Relaxed crystal structures

La3MgBi5 (P63/mcm), relaxed in PBEsol:
{"group": "P6_3/mcm", "cell": {"a": 9.721, "c": 6.488}, "sites": [["La", "6g", 0.3807, 0, 0.25], ["Mg", "2b", 0, 0, 0], ["Bi", "4d", "1/3", "2/3", 0], ["Bi", "6g", 0.7321, 0, 0.25]]}

Ce2BiN (P4/nmm), relaxed in r2SCAN+rVV10:
{"group": "P4/nmm", "origin": 2, "cell": {"a": 4.708, "c": 9.323}, "sites": [["Ce", "2a", 0.75, 0.25, 0], ["Ce", "2c", 0.25, 0.25, 0.3276], ["Bi", "2c", 0.25, 0.25, 0.6997], ["N", "2c", 0.25, 0.25, 0.0876]]}
